Relaxed crystal structures

K2Si4O9 (R3m), relaxed in r2SCAN:
{"group": "R3m", "cell": {"a": 23.756, "c": 4.961}, "sites": [["K", "18c", 0.0066, 0.4104, 0], ["Si", "18c", 0.0005, 0.1296, 0.2877], ["Si", "18c", 0.0422, 0.2168, 0.7934], ["O", "9b", 0.0526, 0.9474, 0.3278], ["O", "9b", 0.1191, 0.8809, 0.8178], ["O", "9b", 0.2623, 0.7377, 0.0299], ["O", "18c", 0.0006, 0.1522, 0.9812], ["O", "18c", 0.019, 0.1916, 0.4805], ["O", "18c", 0.0317, 0.276, 0.8495]]}

Na2Si4O9 (C2/m), relaxed in r2SCAN:
{"group": "C2/m", "cell": {"a": 5.06, "b": 14.699, "c": 11.595, "beta": 101.06}, "sites": [["Na", "8j", 0.2267, 0.1785, 0.4083], ["Si", "8j", 0.1305, 0.1086, 0.1263], ["Si", "8j", 0.1865, 0.3896, 0.275], ["O", "4g", 0, 0.1521, 0], ["O", "4i", 0.1244, 0, 0.1146], ["O", "4i", 0.3251, 0, 0.7115], ["O", "8j", 0.0357, 0.1361, 0.7724], ["O", "8j", 0.0631, 0.3586, 0.8299], ["O", "8j", 0.1894, 0.3363, 0.3938]]}

K2Si4O9 (P-1), relaxed in r2SCAN:
{"group": "P-1", "cell": {"a": 5.052, "b": 9.46, "c": 12.056, "alpha": 75.68, "beta": 102.18, "gamma": 73.64}, "sites": [["K", "2i", 0.8408, 0.5296, 0.196], ["K", "2i", 0.3734, 0.8246, 0.54], ["Si", "2i", 0.9627, 0.2226, 0.0329], ["Si", "2i", 0.2329, 0.8602, 0.19], ["Si", "2i", 0.493, 0.2712, 0.1553], ["Si", "2i", 0.7675, 0.9026, 0.3145], ["O", "2i", 0.8144, 0.2485, 0.8925], ["O", "2i", 0.0902, 0.0394, 0.1062], ["O", "2i", 0.6306, 0.0852, 0.2301], ["O", "2i", 0.7285, 0.3127, 0.0876], ["O", "2i", 0.0887, 0.8293, 0.2966], ["O", "2i", 0.2192, 0.2933, 0.0399], ["O", "2i", 0.5775, 0.8123, 0.2475], ["O", "2i", 0.4144, 0.3778, 0.2327], ["O", "2i", 0.7884, 0.877, 0.4494]]}

KNaSi4O9 (P-1), relaxed in r2SCAN:
{"group": "P-1", "cell": {"a": 5.039, "b": 9.568, "c": 11.085, "alpha": 68.56, "beta": 102.57, "gamma": 72.93}, "sites": [["K", "2i", 0.8767, 0.4644, 0.2531], ["Na", "2i", 0.3788, 0.8555, 0.5467], ["Si", "2i", 0.9552, 0.2312, 0.0132], ["Si", "2i", 0.2715, 0.8429, 0.2225], ["Si", "2i", 0.4893, 0.2694, 0.1438], ["Si", "2i", 0.8063, 0.8784, 0.3528], ["O", "2i", 0.7862, 0.2644, 0.8562], ["O", "2i", 0.1129, 0.0347, 0.1125], ["O", "2i", 0.6453, 0.0697, 0.2372], ["O", "2i", 0.7221, 0.3178, 0.0701], ["O", "2i", 0.1444, 0.8076, 0.3485], ["O", "2i", 0.2047, 0.3051, 0.0118], ["O", "2i", 0.6287, 0.7831, 0.292], ["O", "2i", 0.4168, 0.3586, 0.2334], ["O", "2i", 0.8219, 0.8543, 0.5028]]}

KNaSi4O9 (R3), relaxed in r2SCAN:
{"group": "R3", "cell": {"a": 22.066, "c": 4.867}, "sites": [["K", "9b", 0.387, 0.2482, 0.867], ["Na", "9b", 0.3437, 0.0735, 0.2629], ["Si", "9b", 0.1565, 0.118, -0.042], ["Si", "9b", 0.1133, 0.9613, -0.0257], ["Si", "9b", 0.2482, 0.1458, 0.4393], ["Si", "9b", 0.2014, -0.016, 0.4594], ["O", "9b", 0.111, 0.0331, 0.9534], ["O", "9b", 0.1044, 0.146, 0.863], ["O", "9b", 0.1854, 0.148, 0.2611], ["O", "9b", 0.1272, 0.9453, 0.2852], ["O", "9b", 0.2238, 0.1488, 0.7575], ["O", "9b", 0.1769, 0.9682, 0.7839], ["O", "9b", 0.2363, 0.067, 0.3887], ["O", "9b", 0.3246, 0.2044, 0.3738], ["O", "9b", 0.2529, 0.9564, 0.3965]]}

RbNaSi4O9 (R3), relaxed in r2SCAN:
{"group": "R3", "cell": {"a": 22.347, "c": 4.896}, "sites": [["Rb", "9b", 0.3873, 0.2532, 0.867], ["Na", "9b", 0.3434, 0.0743, 0.2651], ["Si", "9b", 0.1543, 0.116, 0.9541], ["Si", "9b", 0.1133, 0.9618, 0.9673], ["Si", "9b", 0.2446, 0.1439, 0.4394], ["Si", "9b", 0.2009, 0.9846, 0.4558], ["O", "9b", 0.1107, 0.0324, 0.9375], ["O", "9b", 0.1031, 0.1445, 0.8657], ["O", "9b", 0.1812, 0.1425, 0.2594], ["O", "9b", 0.1283, 0.9483, 0.2774], ["O", "9b", 0.2207, 0.1484, 0.7549], ["O", "9b", 0.175, 0.9662, 0.7765], ["O", "9b", 0.2365, 0.0674, 0.3991], ["O", "9b", 0.3187, 0.2039, 0.3705], ["O", "9b", 0.2522, 0.9581, 0.3892]]}

RbKSi4O9 (R3), relaxed in r2SCAN:
{"group": "R3", "cell": {"a": 23.341, "c": 4.979}, "sites": [["Rb", "9b", 0.3812, 0.239, 0.86], ["K", "9b", 0.3392, 0.0825, 0.2514], ["Si", "9b", 0.1506, 0.1126, 0.9563], ["Si", "9b", 0.1079, 0.9619, 0.9694], ["Si", "9b", 0.235, 0.1375, 0.4419], ["Si", "9b", 0.1897, 0.9825, 0.4574], ["O", "9b", 0.1111, 0.0325, 0.9534], ["O", "9b", 0.0979, 0.1352, 0.8724], ["O", "9b", 0.1796, 0.1422, 0.25], ["O", "9b", 0.1222, 0.9457, 0.2694], ["O", "9b", 0.2122, 0.1446, 0.7485], ["O", "9b", 0.1628, 0.9627, 0.7687], ["O", "9b", 0.2196, 0.0613, 0.4121], ["O", "9b", 0.309, 0.1889, 0.3774], ["O", "9b", 0.2405, 0.9589, 0.4006]]}

K2Si4O9 (I-4), relaxed in r2SCAN:
{"group": "I-4", "cell": {"a": 20.526, "c": 4.969}, "sites": [["K", "8g", 0.1808, 0.2708, 0.5134], ["K", "8g", 0.3822, 0.9082, 1.0176], ["Si", "8g", 0.1623, 0.1088, 0.0745], ["Si", "8g", 0.1931, 0.9631, 0.0723], ["Si", "8g", 0.2477, 0.128, 0.566], ["Si", "8g", 0.2807, 0.9787, 0.5637], ["O", "8g", 0.1534, 0.0309, 0.0496], ["O", "8g", 0.0948, 0.1437, -0.0005], ["O", "8g", 0.1816, 0.1291, 0.3787], ["O", "8g", 0.2206, 0.9515, 0.3735], ["O", "8g", 0.2203, 0.1329, 0.8771], ["O", "8g", 0.2556, 0.9636, 0.873], ["O", "8g", 0.2842, 0.0578, 0.5262], ["O", "8g", 0.2952, 0.1863, 0.508], ["O", "8g", 0.3474, 0.9437, 0.5101]]}

KCuSi4O9 (C2/m), relaxed in r2SCAN:
{"group": "C2/m", "cell": {"a": 7.619, "b": 24.958, "c": 5.161, "beta": 106.85}, "sites": [["K", "4g", 0, 0.2447, 0], ["Cu", "4h", 0, 0.3193, 0.5], ["Si", "8j", 0.22, 0.0595, 0.59], ["Si", "8j", 0.223, 0.1239, 0.093], ["O", "4g", 0, 0.1309, 0], ["O", "4h", 0, 0.0573, 0.5], ["O", "4i", 0.2998, 0, 0.677], ["O", "8j", 0.1892, 0.3183, 0.8129], ["O", "8j", 0.2135, 0.3988, 0.1616], ["O", "8j", 0.2158, 0.4202, 0.6654]]}

KCuSi4O9 (C2/m), relaxed in PBEsol:
{"group": "C2/m", "cell": {"a": 8.004, "b": 24.759, "c": 5.216, "beta": 109.81}, "sites": [["K", "4g", 0, 0.2481, 0], ["Cu", "4h", 0, 0.3174, 0.5], ["Si", "8j", 0.2136, 0.0603, 0.6077], ["Si", "8j", 0.2165, 0.1257, 0.1103], ["O", "4g", 0, 0.1336, 0], ["O", "4h", 0, 0.0578, 0.5], ["O", "4i", 0.2931, 0, 0.6925], ["O", "8j", 0.1968, 0.3153, 0.8019], ["O", "8j", 0.2213, 0.3992, 0.1331], ["O", "8j", 0.2237, 0.4173, 0.6373]]}

K2Si4O9 (P-1), relaxed in r2SCAN:
{"group": "P-1", "cell": {"a": 14.735, "b": 14.705, "c": 4.974, "alpha": 80.49, "beta": 79.87, "gamma": 88.41}, "sites": [["K", "2i", 0.4501, 0.0901, 0.2283], ["K", "2i", 0.2897, 0.5264, 0.0958], ["K", "2i", 0.9097, 0.4521, 0.3013], ["K", "2i", 0.4731, 0.2923, 0.6366], ["Si", "2i", 0.273, 0.9463, 0.9566], ["Si", "2i", 0.156, 0.7712, 0.1005], ["Si", "2i", 0.3772, 0.8791, 0.4278], ["Si", "2i", 0.2588, 0.6982, 0.5747], ["Si", "2i", 0.0539, 0.2693, 0.9153], ["Si", "2i", 0.2316, 0.1569, 0.8771], ["Si", "2i", 0.1187, 0.3751, 0.321], ["Si", "2i", 0.3023, 0.2612, 0.2805], ["O", "2i", 0.1852, 0.8785, 0.0065], ["O", "2i", 0.2431, 0.0498, 0.8444], ["O", "2i", 0.312, 0.9458, 0.2411], ["O", "2i", 0.1726, 0.733, 0.4119], ["O", "2i", 0.355, 0.912, 0.7336], ["O", "2i", 0.2175, 0.7079, 0.8997], ["O", "2i", 0.3432, 0.7722, 0.461], ["O", "2i", 0.483, 0.8898, 0.3092], ["O", "2i", 0.2889, 0.5959, 0.5559], ["O", "2i", 0.1234, 0.1826, 0.9005], ["O", "2i", 0.9518, 0.236, 0.9088], ["O", "2i", 0.0519, 0.3098, 0.1996], ["O", "2i", 0.2711, 0.1733, 0.1488], ["O", "2i", 0.088, 0.3513, 0.6597], ["O", "2i", 0.2917, 0.2212, 0.6143], ["O", "2i", 0.2258, 0.3428, 0.2389], ["O", "2i", 0.107, 0.4809, 0.2185], ["O", "2i", 0.4038, 0.2944, 0.1621]]}

RbKSi4O9 (P-1), relaxed in r2SCAN:
{"group": "P-1", "cell": {"a": 14.788, "b": 14.79, "c": 5.022, "alpha": 80.46, "beta": 79.61, "gamma": 88.63}, "sites": [["K", "2i", 0.4518, 0.0917, 0.2275], ["Rb", "2i", 0.3003, 0.5197, 0.092], ["K", "2i", 0.9077, 0.4551, 0.3014], ["Rb", "2i", 0.4827, 0.3055, 0.6213], ["Si", "2i", 0.2748, 0.9508, 0.9523], ["Si", "2i", 0.1546, 0.7748, 0.0968], ["Si", "2i", 0.3765, 0.8844, 0.4214], ["Si", "2i", 0.2556, 0.703, 0.5688], ["Si", "2i", 0.052, 0.2677, 0.9145], ["Si", "2i", 0.2352, 0.1599, 0.8667], ["Si", "2i", 0.1122, 0.373, 0.3188], ["Si", "2i", 0.3012, 0.2654, 0.2684], ["O", "2i", 0.1891, 0.8804, 0.0152], ["O", "2i", 0.242, 0.0526, 0.8426], ["O", "2i", 0.317, 0.9536, 0.2268], ["O", "2i", 0.1702, 0.7308, 0.4017], ["O", "2i", 0.355, 0.9183, 0.7228], ["O", "2i", 0.2113, 0.7124, 0.8882], ["O", "2i", 0.3358, 0.781, 0.4549], ["O", "2i", 0.4827, 0.8896, 0.3094], ["O", "2i", 0.2934, 0.6035, 0.5517], ["O", "2i", 0.1279, 0.1874, 0.9087], ["O", "2i", 0.9537, 0.225, 0.9095], ["O", "2i", 0.0439, 0.312, 0.1918], ["O", "2i", 0.2821, 0.1773, 0.1215], ["O", "2i", 0.0815, 0.3485, 0.6545], ["O", "2i", 0.2927, 0.2209, 0.5945], ["O", "2i", 0.2168, 0.3367, 0.2348], ["O", "2i", 0.1044, 0.4789, 0.2205], ["O", "2i", 0.3978, 0.3122, 0.1555]]}
